Relaxed point defects in Ba2AlNbO6 (P63mc)

Each is one defect in a periodic cell, named by the atoms that it adds and removes. Nearby atoms may have rearranged, and its site needn't be the most stable one. Unless it was free, the lattice is the bulk crystal's, which may come from another functional.

One interstitial F atom (Al6Ba12FNb6O36, charge -1), loosely relaxed in r2SCAN:
61
Lattice="-8.6244 -4.9793 0 0 -9.9586 0 -5.7496 0 9.4457" pbc="T T T"
O -4.365 -12.452 0.015
O -2.859 -9.903 0.002
O -4.267 -7.484 0.018
O -1.495 -7.452 0.035
O -7.225 -7.427 0.013
O -5.79 -4.909 0.03
Ba -5.738 -9.942 0.228
Ba -8.64 -4.983 0.213
Ba -2.868 -4.951 0.298
Al -8.517 -8.327 0.953
Al -2.882 -8.28 1.008
Al -5.791 -3.311 1.013
O -9.564 -9.347 1.977
O -5.798 -11.784 2.305
O -4.169 -9.04 2.294
O -1.604 -9.012 2.304
O -7.23 -8.906 2.345
O -8.818 -6.857 2.281
O -2.915 -6.801 2.328
O -7.079 -4.073 2.328
O -4.539 -4.045 2.268
Ba -2.978 -1.52 2.347
Ba -8.599 -11.669 2.396
Ba -5.809 -6.65 2.411
F -2.319 -3.596 3.489
Nb -8.846 -8.328 3.599
Nb -2.896 -8.27 3.667
Nb -5.725 -3.341 3.667
O -7.237 -12.414 4.72
O -8.713 -10.022 4.707
O -7.198 -7.484 4.696
O -4.403 -7.476 4.722
O -5.788 -5.043 4.738
O -2.912 -0.031 4.731
O -10.043 -12.439 4.756
Ba -5.832 -9.924 4.827
O -4.306 -2.441 4.752
Ba -8.615 -4.969 4.938
O -9.883 -7.208 4.973
Ba -11.577 -10.101 5.223
Al -8.628 -11.616 5.725
Al -5.841 -6.703 5.715
Al -11.495 -6.62 5.728
O -7.358 -10.864 7.002
O -5.793 -8.156 7.029
O -11.478 -8.094 7.04
O -4.51 -5.973 6.99
O -12.786 -5.89 7.029
O -7.076 -5.911 7.034
O -8.624 -3.139 7.02
Ba -11.534 -13.31 7.128
O -9.925 -10.89 7.063
Ba -8.615 -8.297 7.085
O -10.217 -5.777 7.133
Ba -5.749 -3.284 7.088
Nb -8.616 -11.636 8.379
Nb -11.466 -6.595 8.384
Nb -5.77 -6.634 8.371
O -14.196 -9.879 9.272
O -12.909 -12.482 9.442
O -7.127 -2.533 9.399

One interstitial F atom (Al6Ba12FNb6O36, charge +1), loosely relaxed in r2SCAN:
61
Lattice="-8.6244 -4.9793 0 0 -9.9586 0 -5.7496 0 9.4457" pbc="T T T"
O -1.375 -2.468 0.049
O -7.167 -12.454 0.076
O -8.634 -9.889 0.074
O -2.922 -9.933 0.052
O -7.218 -7.459 0.081
O -4.264 -7.474 0.07
O -1.498 -7.494 0.079
O -5.746 -4.87 0.069
F -4.489 -12.325 0.271
Ba -5.789 -9.912 0.292
Ba -8.614 -4.956 0.299
Ba -2.861 -5.019 0.458
Al -8.623 -8.268 1.06
Al -2.895 -8.301 1.07
Al -5.884 -3.332 1.141
O -5.819 -11.777 2.404
Ba -8.638 -11.595 2.43
O -1.627 -9.05 2.351
O -9.924 -9.004 2.361
O -7.353 -9.017 2.367
O -4.188 -9.036 2.356
O -8.637 -6.779 2.378
O -2.897 -6.815 2.394
Ba -5.761 -6.615 2.445
O -7.093 -4.067 2.408
O -4.51 -4.016 2.371
Ba -2.888 -1.632 2.454
Nb -8.64 -8.275 3.708
Nb -2.91 -8.291 3.72
Nb -5.754 -3.283 3.76
O -10.029 -12.432 4.752
O -7.228 -12.341 4.776
O -8.664 -9.977 4.787
O -10.123 -7.43 4.776
O -7.163 -7.427 4.787
O -4.383 -7.429 4.784
Ba -8.64 -4.984 4.803
O -5.773 -5.006 4.797
O -4.268 -2.466 4.802
O -2.914 -0.045 4.781
Ba -11.512 -9.948 5.011
Ba -5.759 -9.929 4.961
Al -8.663 -11.574 5.669
Al -11.501 -6.628 5.79
Al -5.779 -6.617 5.789
O -8.288 -3.181 6.788
O -9.868 -11.01 7.047
Ba -11.646 -13.282 7.141
O -7.29 -10.76 7.102
O -11.485 -8.128 7.112
O -5.78 -8.107 7.093
O -12.8 -5.903 7.097
O -10.236 -5.896 7.058
O -7.06 -5.887 7.095
O -4.478 -5.886 7.088
Ba -8.647 -8.211 7.154
Ba -5.634 -3.346 7.185
O -9.162 -3.442 7.913
Nb -8.484 -11.512 8.367
Nb -11.477 -6.594 8.439
Nb -5.798 -6.613 8.432

One interstitial F atom (Al6Ba12FNb6O36, atomic moments summing to 0.9 μB), loosely relaxed in r2SCAN:
61
Lattice="-8.6244 -4.9793 0 0 -9.9586 0 -5.7496 0 9.4457" pbc="T T T"
O -7.172 -12.463 0.002
O -4.372 -12.457 0.022
O -2.884 -9.894 0.008
O -4.265 -7.453 0.024
O -7.22 -7.399 0.002
O -1.498 -7.45 0.033
O -5.796 -4.892 0.011
O -1.403 -2.541 0.014
Ba -5.744 -9.95 0.147
Ba -8.65 -4.965 0.169
Ba -2.863 -4.948 0.332
Al -8.523 -8.25 0.91
Al -2.893 -8.273 1.017
Al -5.797 -3.311 1.009
O -9.291 -9.414 2.065
O -5.786 -11.806 2.31
O -7.254 -9.007 2.268
O -4.208 -8.994 2.303
O -1.637 -9.032 2.308
O -8.774 -6.904 2.288
O -2.886 -6.784 2.334
O -7.092 -4.088 2.33
O -4.563 -4.092 2.266
Ba -8.591 -11.798 2.429
Ba -5.791 -6.621 2.397
Ba -2.999 -1.487 2.365
F -2.261 -3.688 3.247
Nb -8.809 -8.28 3.696
Nb -2.915 -8.253 3.677
Nb -5.73 -3.352 3.661
O -7.235 -12.421 4.738
O -8.691 -10 4.734
O -7.204 -7.497 4.672
O -4.414 -7.458 4.725
O -5.796 -5.051 4.736
O -4.281 -2.47 4.737
O -2.922 -0.025 4.731
O -10.047 -12.432 4.762
Ba -5.807 -9.95 4.911
O -9.968 -7.263 4.931
Ba -8.635 -4.95 4.983
Ba -11.572 -10.041 5.188
Al -8.634 -11.61 5.738
Al -5.825 -6.685 5.725
Al -11.529 -6.608 5.734
O -7.356 -10.865 7.035
O -5.793 -8.141 7.024
O -12.794 -5.888 7.017
O -7.081 -5.924 7.006
O -4.499 -5.947 7.006
O -8.627 -3.134 7.039
Ba -11.541 -13.285 7.119
O -9.928 -10.882 7.07
Ba -8.62 -8.295 7.128
O -11.48 -8.087 7.052
O -10.215 -5.783 7.107
Ba -5.758 -3.285 7.081
Nb -8.633 -11.635 8.393
Nb -11.455 -6.578 8.38
Nb -5.779 -6.612 8.375
O -5.637 -4.864 9.255
